Relaxed surfaces of Ag3NSeO3 (R3c)

Miller indices refer to the conventional cell with roughly a = 8.5 Å, c = 11.4 Å. A slab's termination, or an adsorbate's site, needn't be the most stable one. Unless it was free, the lattice is the bulk crystal's, which may come from another functional.

A (11-20) slab with CO added as an adsorbate (18 Ag, 1 C, 6 N, 19 O and 6 Se atoms), relaxed in r2SCAN with the first 26 atoms held:
50
Lattice="6.2222 0 0 0.9517 9.08 0 0 0 26.7631" pbc="T T F"
O 3.12 6.768 6.519
O 5.736 1.818 6.641
Ag 0.68 3.741 6.577
Ag 5.181 7.909 7.127
Ag 1.475 1.182 7.481
O 3.932 3.583 7.631
N 3.493 0.783 7.937
Se 4.591 2.096 7.882
N 1.048 5.32 7.928
Se 2.181 6.614 7.86
O 1.288 8.052 8.055
Ag 5.239 5.633 8.675
O 3.224 6.539 9.187
O 5.531 2.178 9.289
Ag 1.772 3.776 9.296
Ag 4.42 8.928 9.896
Ag 1.299 8.858 10.13
O 2.417 2.203 10.671
Ag 4.828 3.618 10.792
O 6.38 6.448 10.954
Ag 2.154 5.759 11.542
O 4.371 7.984 11.87
N 0.562 0.63 12.118
Se 1.607 2.007 12.126
N 4.149 5.17 12.145
Se 5.194 6.547 12.137
O 0.788 3.447 12.39
Ag 4.79 1.222 12.733
O 2.788 1.902 13.317
Ag 2.182 8.169 13.464
O 6.009 6.743 13.588
Ag 4.023 4.272 14.116
Ag 0.916 4.431 14.338
O 2.978 6.773 14.933
Ag 5.315 8.263 14.989
O 6.013 1.889 15.058
Ag 1.83 0.916 15.694
O 4.053 3.408 16.149
N 0.978 5.346 16.299
Se 4.983 2.005 16.38
Se 2.12 6.633 16.388
N 3.881 0.668 16.499
O 1.45 8.112 16.716
Ag 5.207 5.774 16.758
Ag 1.746 3.356 16.999
O 3.285 6.309 17.543
O 5.937 2.218 17.708
Ag 5.432 8.41 18.049
C 5.592 7.381 19.749
O 5.668 6.719 20.66

A (11-20) slab with CO added as an adsorbate (18 Ag, 1 C, 6 N, 19 O and 6 Se atoms), relaxed in r2SCAN with the first 26 atoms held:
50
Lattice="6.2222 0 0 0.9517 9.08 0 0 0 26.7631" pbc="T T F"
O 3.12 6.768 6.519
O 5.736 1.818 6.641
Ag 0.68 3.741 6.577
Ag 5.181 7.909 7.127
Ag 1.475 1.182 7.481
O 3.932 3.583 7.631
N 3.493 0.783 7.937
Se 4.591 2.096 7.882
N 1.048 5.32 7.928
Se 2.181 6.614 7.86
O 1.288 8.052 8.055
Ag 5.239 5.633 8.675
O 3.224 6.539 9.187
O 5.531 2.178 9.289
Ag 1.772 3.776 9.296
Ag 4.42 8.928 9.896
Ag 1.299 8.858 10.13
O 2.417 2.203 10.671
Ag 4.828 3.618 10.792
O 6.38 6.448 10.954
Ag 2.154 5.759 11.542
O 4.371 7.984 11.87
N 0.562 0.63 12.118
Se 1.607 2.007 12.126
N 4.149 5.17 12.145
Se 5.194 6.547 12.137
O 0.773 3.425 12.433
Ag 4.783 1.211 12.696
O 2.799 1.905 13.317
Ag 2.114 8.15 13.446
O 6.01 6.726 13.588
Ag 3.546 4.524 14.246
Ag 0.771 4.431 14.443
O 2.854 6.79 14.949
Ag 4.81 8.207 14.943
O 5.475 0.779 15.287
Ag 1.669 1.087 15.431
O 5.032 3.422 15.589
Se 4.962 1.963 16.413
N 1.061 5.342 16.474
Se 1.926 6.839 16.463
Ag 2.177 3.554 16.8
Ag 5.204 5.804 16.836
N 3.337 1.704 16.981
O 3.326 6.657 17.534
Ag 3.963 8.758 17.547
O 6.122 1.976 17.565
O 1.679 0.732 19.793
C 1.668 1.895 19.781
O 1.675 3.054 19.794

A (11-20) slab (18 Ag, 6 N, 18 O and 6 Se atoms), relaxed in r2SCAN with the first 26 atoms held:
48
Lattice="6.2222 0 0 0.9517 9.08 0 0 0 26.7631" pbc="T T F"
O 3.12 6.768 6.519
O 5.736 1.818 6.641
Ag 0.68 3.741 6.577
Ag 5.181 7.909 7.127
Ag 1.475 1.182 7.481
O 3.932 3.583 7.631
N 3.493 0.783 7.937
Se 4.591 2.096 7.882
N 1.048 5.32 7.928
Se 2.181 6.614 7.86
O 1.288 8.052 8.055
Ag 5.239 5.633 8.675
O 3.224 6.539 9.187
O 5.531 2.178 9.289
Ag 1.772 3.776 9.296
Ag 4.42 8.928 9.896
Ag 1.299 8.858 10.13
O 2.417 2.203 10.671
Ag 4.828 3.618 10.792
O 6.38 6.448 10.954
Ag 2.154 5.759 11.542
O 4.371 7.984 11.87
N 0.562 0.63 12.118
Se 1.607 2.007 12.126
N 4.149 5.17 12.145
Se 5.194 6.547 12.137
O 0.79 3.448 12.401
Ag 4.793 1.24 12.714
O 2.794 1.899 13.307
Ag 2.145 8.184 13.508
O 6.003 6.751 13.592
Ag 4.03 4.274 14.107
Ag 0.972 4.426 14.349
Ag 5.219 8.326 14.896
O 3.003 6.839 14.996
O 5.971 1.893 15.065
Ag 1.734 0.988 15.701
O 4.037 3.454 16.145
N 1.078 5.307 16.319
N 3.763 0.709 16.441
Se 4.902 2.007 16.37
Se 2.211 6.596 16.47
Ag 5.299 5.621 16.783
O 1.568 8.049 16.945
Ag 1.673 3.321 17.144
O 3.407 6.202 17.57
O 5.84 2.172 17.717
Ag 5.568 8.178 17.718

A (11-20) slab with H added as an adsorbate (18 Ag, 1 H, 6 N, 18 O and 6 Se atoms, net moment 1 μB), relaxed in r2SCAN with the first 26 atoms held:
49
Lattice="6.2222 0 0 0.9517 9.08 0 0 0 26.7631" pbc="T T F"
O 3.12 6.768 6.519
O 5.736 1.818 6.641
Ag 0.68 3.741 6.577
Ag 5.181 7.909 7.127
Ag 1.475 1.182 7.481
O 3.932 3.583 7.631
N 3.493 0.783 7.937
Se 4.591 2.096 7.882
N 1.048 5.32 7.928
Se 2.181 6.614 7.86
O 1.288 8.052 8.055
Ag 5.239 5.633 8.675
O 3.224 6.539 9.187
O 5.531 2.178 9.289
Ag 1.772 3.776 9.296
Ag 4.42 8.928 9.896
Ag 1.299 8.858 10.13
O 2.417 2.203 10.671
Ag 4.828 3.618 10.792
O 6.38 6.448 10.954
Ag 2.154 5.759 11.542
O 4.371 7.984 11.87
N 0.562 0.63 12.118
Se 1.607 2.007 12.126
N 4.149 5.17 12.145
Se 5.194 6.547 12.137
O 0.773 3.446 12.368
Ag 4.785 1.207 12.751
O 2.776 1.922 13.328
Ag 2.198 8.11 13.425
O 6.001 6.745 13.593
Ag 3.935 4.403 14.166
Ag 0.797 4.505 14.279
O 3.042 6.667 14.871
O 5.763 2.106 15.017
Ag 5.298 8.29 15.081
Ag 1.625 0.944 15.558
O 3.883 3.604 16.242
N 0.977 5.387 16.204
O 1.308 8.135 16.21
N 3.669 0.863 16.45
Se 4.801 2.17 16.394
Se 2.206 6.704 16.376
Ag 1.63 3.37 16.887
Ag 5.695 5.867 17.539
O 5.848 2.37 17.66
Ag 4.638 8.482 17.927
O 4.623 6.755 19.111
H 3.733 6.405 19.207

A (11-20) slab with H added as an adsorbate (18 Ag, 1 H, 6 N, 18 O and 6 Se atoms, net moment 1 μB), relaxed in r2SCAN with the first 26 atoms held:
49
Lattice="6.2222 0 0 0.9517 9.08 0 0 0 26.7631" pbc="T T F"
O 3.12 6.768 6.519
O 5.736 1.818 6.641
Ag 0.68 3.741 6.577
Ag 5.181 7.909 7.127
Ag 1.475 1.182 7.481
O 3.932 3.583 7.631
N 3.493 0.783 7.937
Se 4.591 2.096 7.882
N 1.048 5.32 7.928
Se 2.181 6.614 7.86
O 1.288 8.052 8.055
Ag 5.239 5.633 8.675
O 3.224 6.539 9.187
O 5.531 2.178 9.289
Ag 1.772 3.776 9.296
Ag 4.42 8.928 9.896
Ag 1.299 8.858 10.13
O 2.417 2.203 10.671
Ag 4.828 3.618 10.792
O 6.38 6.448 10.954
Ag 2.154 5.759 11.542
O 4.371 7.984 11.87
N 0.562 0.63 12.118
Se 1.607 2.007 12.126
N 4.149 5.17 12.145
Se 5.194 6.547 12.137
O 0.752 3.435 12.36
Ag 4.818 1.293 12.801
O 2.778 1.945 13.322
Ag 2.194 8.203 13.5
O 6.005 6.742 13.594
Ag 3.956 4.272 14.136
Ag 0.82 4.381 14.311
Ag 5.331 8.393 14.849
O 2.922 6.759 14.969
O 5.789 2.062 15.265
Ag 1.567 1.299 15.657
N 3.566 0.782 16.188
O 3.78 3.493 16.21
N 0.937 5.254 16.257
Se 1.99 6.628 16.366
Se 4.719 2.033 16.619
O 1.234 8.054 16.652
Ag 5.133 5.496 16.931
Ag 1.924 3.562 17.338
Ag 4.262 8.228 17.495
O 3.109 6.321 17.622
O 6.493 3.55 18.538
H 0.483 4.123 19.284

A (11-20) slab with H added as an adsorbate (18 Ag, 1 H, 6 N, 18 O and 6 Se atoms), relaxed in r2SCAN with the first 26 atoms held:
49
Lattice="6.2222 0 0 0.9517 9.08 0 0 0 26.7631" pbc="T T F"
O 3.12 6.768 6.519
O 5.736 1.818 6.641
Ag 0.68 3.741 6.577
Ag 5.181 7.909 7.127
Ag 1.475 1.182 7.481
O 3.932 3.583 7.631
N 3.493 0.783 7.937
Se 4.591 2.096 7.882
N 1.048 5.32 7.928
Se 2.181 6.614 7.86
O 1.288 8.052 8.055
Ag 5.239 5.633 8.675
O 3.224 6.539 9.187
O 5.531 2.178 9.289
Ag 1.772 3.776 9.296
Ag 4.42 8.928 9.896
Ag 1.299 8.858 10.13
O 2.417 2.203 10.671
Ag 4.828 3.618 10.792
O 6.38 6.448 10.954
Ag 2.154 5.759 11.542
O 4.371 7.984 11.87
N 0.562 0.63 12.118
Se 1.607 2.007 12.126
N 4.149 5.17 12.145
Se 5.194 6.547 12.137
O 0.788 3.445 12.434
Ag 4.782 1.217 12.697
O 2.78 1.882 13.353
Ag 2.195 8.04 13.35
O 6.003 6.763 13.587
Ag 4.051 4.182 14.083
Ag 0.863 4.403 14.397
O 3.02 6.604 14.889
Ag 4.931 8.388 14.947
Ag 1.406 0.986 15.322
O 5.13 1.293 15.544
O 4.588 3.811 16.206
Se 2.06 6.651 16.283
O 1.266 8.103 16.32
N 0.98 5.32 16.399
Se 4.885 2.299 16.841
Ag 1.885 3.413 16.947
Ag 5.231 6.108 16.857
O 3.221 6.745 17.549
Ag 3.81 8.859 17.536
N 3.353 1.853 17.69
O 6.118 2.293 17.905
H 3.561 2.08 18.667

A (11-20) slab with H added as an adsorbate (18 Ag, 1 H, 6 N, 18 O and 6 Se atoms), relaxed in r2SCAN with the first 26 atoms held:
49
Lattice="6.2222 0 0 0.9517 9.08 0 0 0 26.7631" pbc="T T F"
O 3.12 6.768 6.519
O 5.736 1.818 6.641
Ag 0.68 3.741 6.577
Ag 5.181 7.909 7.127
Ag 1.475 1.182 7.481
O 3.932 3.583 7.631
N 3.493 0.783 7.937
Se 4.591 2.096 7.882
N 1.048 5.32 7.928
Se 2.181 6.614 7.86
O 1.288 8.052 8.055
Ag 5.239 5.633 8.675
O 3.224 6.539 9.187
O 5.531 2.178 9.289
Ag 1.772 3.776 9.296
Ag 4.42 8.928 9.896
Ag 1.299 8.858 10.13
O 2.417 2.203 10.671
Ag 4.828 3.618 10.792
O 6.38 6.448 10.954
Ag 2.154 5.759 11.542
O 4.371 7.984 11.87
N 0.562 0.63 12.118
Se 1.607 2.007 12.126
N 4.149 5.17 12.145
Se 5.194 6.547 12.137
O 0.761 3.447 12.351
Ag 4.758 1.137 12.724
O 2.787 1.917 13.33
Ag 2.165 8.164 13.513
O 6 6.758 13.595
Ag 3.894 4.245 14.215
Ag 0.798 4.378 14.294
Ag 0.509 1.477 14.859
O 2.817 6.666 14.953
Ag 5.504 8.328 15.089
O 4.792 2.646 15.66
N 0.824 5.161 16.282
Se 1.976 6.446 16.409
Ag 5.066 5.643 16.758
O 1.192 7.853 16.822
N 3.92 0.355 16.904
Ag 1.743 3.257 16.861
Ag 1.741 0.453 17.133
Se 4.645 1.978 17.19
O 3.164 6.161 17.534
H 5.271 8.859 17.652
O 6.135 1.815 17.887
O 3.646 2.903 18.098

A (11-20) slab with H added as an adsorbate (18 Ag, 1 H, 6 N, 18 O and 6 Se atoms, net moment 1 μB), relaxed in r2SCAN with the first 26 atoms held:
49
Lattice="6.2222 0 0 0.9517 9.08 0 0 0 26.7631" pbc="T T F"
O 3.12 6.768 6.519
O 5.736 1.818 6.641
Ag 0.68 3.741 6.577
Ag 5.181 7.909 7.127
Ag 1.475 1.182 7.481
O 3.932 3.583 7.631
N 3.493 0.783 7.937
Se 4.591 2.096 7.882
N 1.048 5.32 7.928
Se 2.181 6.614 7.86
O 1.288 8.052 8.055
Ag 5.239 5.633 8.675
O 3.224 6.539 9.187
O 5.531 2.178 9.289
Ag 1.772 3.776 9.296
Ag 4.42 8.928 9.896
Ag 1.299 8.858 10.13
O 2.417 2.203 10.671
Ag 4.828 3.618 10.792
O 6.38 6.448 10.954
Ag 2.154 5.759 11.542
O 4.371 7.984 11.87
N 0.562 0.63 12.118
Se 1.607 2.007 12.126
N 4.149 5.17 12.145
Se 5.194 6.547 12.137
O 0.79 3.441 12.427
Ag 4.804 1.212 12.764
O 2.802 1.907 13.299
Ag 2.165 8.179 13.479
O 5.999 6.731 13.598
Ag 4.007 4.266 14.128
Ag 0.822 4.28 14.477
O 2.766 6.629 14.885
Ag 5.225 8.263 14.951
O 5.72 1.93 15.12
Ag 1.554 1.422 15.462
N 3.471 0.765 16.086
O 3.901 3.495 16.174
Se 1.936 6.617 16.351
Se 4.697 2.009 16.509
N 0.908 5.226 16.46
O 1.13 8.038 16.538
Ag 5.078 5.789 16.768
Ag 1.662 3.548 17.518
O 3.19 6.675 17.511
Ag 3.377 8.943 17.868
O 2.292 1.877 18.657
H 1.964 1.906 19.56

A (11-20) slab (18 Ag, 6 N, 18 O and 6 Se atoms), relaxed in r2SCAN:
48
Lattice="6.3318 0 0 1.039 9.2564 0 0 0 26.7969" pbc="T T F"
O 3.028 6.72 7.778
O 5.921 1.837 8.024
Ag 0.628 3.822 8.027
Ag 4.633 8.217 8.206
Ag 1.56 1.252 8.917
O 4.042 3.567 8.941
Se 4.73 2.107 9.223
Se 2.173 6.691 9.2
N 3.619 0.799 9.295
N 1 5.442 9.334
O 1.434 8.184 9.424
Ag 5.342 5.982 9.929
O 3.3 6.552 10.455
Ag 1.827 3.888 10.641
O 5.629 2.198 10.652
Ag 4.716 9.053 11.202
Ag 1.518 9.001 11.455
O 2.496 2.231 11.883
Ag 5.008 3.759 12.04
O 6.657 6.542 12.298
Ag 2.339 5.897 12.887
O 4.615 8.096 13.136
N 0.677 0.667 13.394
Se 1.745 2.031 13.364
N 4.363 5.295 13.403
Se 5.431 6.659 13.433
O 0.93 3.467 13.661
Ag 4.985 1.269 13.91
O 2.971 1.914 14.499
Ag 2.361 8.387 14.757
O 6.182 6.86 14.914
Ag 4.165 4.373 15.342
Ag 1.031 4.424 15.595
O 2.982 6.826 16.145
Ag 5.512 8.516 16.156
O 5.946 1.924 16.341
Ag 1.656 1.353 16.868
O 4.08 3.556 17.372
N 3.647 0.814 17.463
N 0.973 5.427 17.502
Se 4.819 2.063 17.597
Se 2.084 6.735 17.573
Ag 5.245 5.88 17.88
O 1.396 8.196 17.856
Ag 0.947 3.589 18.591
O 3.274 6.465 18.773
Ag 4.314 8.45 18.77
O 5.674 2.092 19.019

A (0001) slab (36 Ag, 12 N, 36 O and 12 Se atoms), relaxed in r2SCAN with the first 38 atoms held:
96
Lattice="8.5793 0 0 0 14.8598 0 0 0 26.2326" pbc="T T F"
Ag 8.087 3.033 11.144
Ag 1.909 5.487 11.144
Ag 7.163 6.339 11.144
Ag 3.797 10.463 11.144
Ag 6.198 12.917 11.144
Ag 2.873 13.769 11.144
Se 4.29 2.477 11.719
Se 0 9.907 11.719
N 0 4.953 11.972
N 4.29 12.383 11.972
O 4.697 0.992 12.339
O 2.8 2.866 12.339
O 5.372 3.571 12.339
O 0.407 8.422 12.339
O 7.09 10.296 12.339
O 1.082 11.001 12.339
Ag 6.67 0.534 13.116
Ag 1.417 1.386 13.116
Ag 4.782 5.51 13.116
Ag 2.381 7.964 13.116
Ag 5.706 8.816 13.116
Ag 0.492 12.94 13.116
Se 0 4.953 13.691
Se 4.29 12.383 13.691
N 0 0 13.944
N 4.29 7.43 13.944
O 8.172 3.469 14.311
O 1.489 5.343 14.311
O 7.497 6.048 14.311
O 3.883 10.899 14.311
O 5.779 12.773 14.311
O 3.207 13.478 14.311
Ag 3.797 0.557 15.088
Ag 6.198 3.01 15.088
Ag 2.873 3.863 15.088
Ag 8.087 7.987 15.088
Ag 1.909 10.44 15.088
Ag 7.163 11.293 15.088
Se 4.443 12.435 7.614
Se 7.998 4.538 7.86
O 0.664 3.416 8.002
O 0.283 6.057 7.987
O 5.09 10.956 8.068
Ag 7.811 12.69 8.133
Ag 2.378 6.016 8.248
Ag 2.522 0.154 8.293
O 5.539 13.574 8.313
N 0.331 14.609 8.288
N 4.418 6.498 8.44
O 3.057 12.644 8.608
Ag 2.316 2.959 9.218
Ag 4.72 4.481 9.233
Ag 0.153 7.835 9.208
Ag 6.745 10.421 9.203
Ag 5.034 0.558 9.288
O 7.149 4.456 9.311
Ag 1.533 11.279 9.275
O 3.451 8.857 9.762
Se 0.045 0.008 9.934
Se 4.378 7.468 9.853
N 4.294 2.449 9.978
N 0.06 9.861 9.972
O 5.913 7.974 10.345
O 7.405 1.094 10.355
O 1.433 0.554 10.752
O 8.223 13.433 10.761
O 3.772 6.618 11.196
Se 4.214 7.255 15.675
Se 0.145 14.707 15.678
N 4.3 2.491 15.901
N 8.576 9.891 15.86
O 4.711 5.695 16.007
O 0.303 13.137 16.131
O 1.391 0.766 16.29
O 2.655 7.444 16.253
O 7.336 0.478 16.42
O 5.146 8.333 16.508
Ag 5.701 13.974 16.814
Ag 6.601 5.223 16.916
Ag 0.642 6.472 17.351
Ag 7.545 2.562 17.525
N 8.452 4.546 17.516
Ag 3.235 9.411 17.523
Ag 1.526 3.397 17.592
Se 8.491 9.833 17.622
Ag 2.381 11.952 17.621
Se 4.446 2.575 17.69
Ag 5.453 11.216 17.708
N 4.19 12.831 17.657
Ag 3.008 14.622 17.705
O 5.608 1.523 18.216
O 0.812 8.54 18.175
O 6.932 9.719 18.16
O 2.983 1.995 18.316
O 4.691 4.077 18.254
O 0.55 11.196 18.318

A (11-20) slab (30 Ag, 10 N, 30 O and 10 Se atoms), relaxed in r2SCAN with the first 28 atoms held:
80
Lattice="6.3318 0 0 1.039 9.2564 0 0 0 35.3762" pbc="T T F"
O 0.843 3.442 13.806
Ag 4.862 1.236 13.891
O 2.861 1.835 14.481
Ag 2.155 8.433 14.815
O 5.995 6.903 14.888
Ag 4.135 4.336 15.307
Ag 0.969 4.336 15.779
O 2.829 6.903 16.199
Ag 5.321 8.433 16.271
O 6.027 1.835 16.606
Ag 1.696 1.236 17.196
O 4.009 3.442 17.281
N 3.713 0.688 17.688
Se 4.785 2.033 17.688
N 1.067 5.316 17.688
Se 2.138 6.661 17.688
O 1.362 8.07 18.095
Ag 5.381 5.864 18.18
O 3.38 6.463 18.77
Ag 1.636 3.805 19.105
O 5.475 2.274 19.177
Ag 4.654 8.964 19.597
Ag 1.488 8.964 20.069
O 2.309 2.274 20.488
Ag 4.802 3.805 20.561
O 6.546 6.463 20.896
Ag 2.215 5.864 21.486
O 4.528 8.07 21.571
O 2.821 6.713 7.78
O 5.702 1.852 8.022
Ag 6.745 3.832 8.027
Ag 4.412 8.222 8.2
Ag 1.344 1.269 8.92
O 3.84 3.579 8.981
Se 4.521 2.11 9.232
Se 1.964 6.692 9.202
N 3.403 0.807 9.284
N 0.783 5.45 9.333
O 1.233 8.19 9.42
Ag 5.129 5.993 9.932
O 3.085 6.546 10.46
O 5.431 2.168 10.657
Ag 1.582 3.907 10.664
Ag 4.5 9.042 11.175
Ag 1.348 9.008 11.451
O 2.31 2.276 11.896
Ag 4.862 3.747 12.046
O 6.493 6.562 12.295
Ag 2.163 5.888 12.914
O 4.407 8.084 13.099
N 0.53 0.666 13.39
Se 1.612 2.02 13.394
N 4.204 5.292 13.391
Se 5.253 6.673 13.414
N 0.519 0.663 21.985
Se 1.568 2.045 21.962
N 4.215 5.294 21.986
Se 5.297 6.648 21.983
O 0.721 3.456 22.277
Ag 4.809 1.26 22.462
O 2.807 1.934 23.082
Ag 2.216 8.375 23.33
O 5.995 6.904 23.48
Ag 3.995 4.379 23.926
Ag 0.815 4.414 24.201
O 2.785 6.796 24.72
Ag 5.268 8.535 24.712
O 5.732 1.918 24.916
Ag 1.443 1.364 25.445
N 3.43 0.821 26.043
O 3.88 3.561 25.956
N 0.757 5.435 26.093
Se 1.874 6.738 26.144
Se 4.61 2.064 26.174
O 1.194 8.207 26.395
Ag 5.03 5.897 26.456
Ag 0.727 3.594 27.176
Ag 4.099 8.46 27.349
O 3.056 6.48 27.355
O 5.468 2.085 27.596
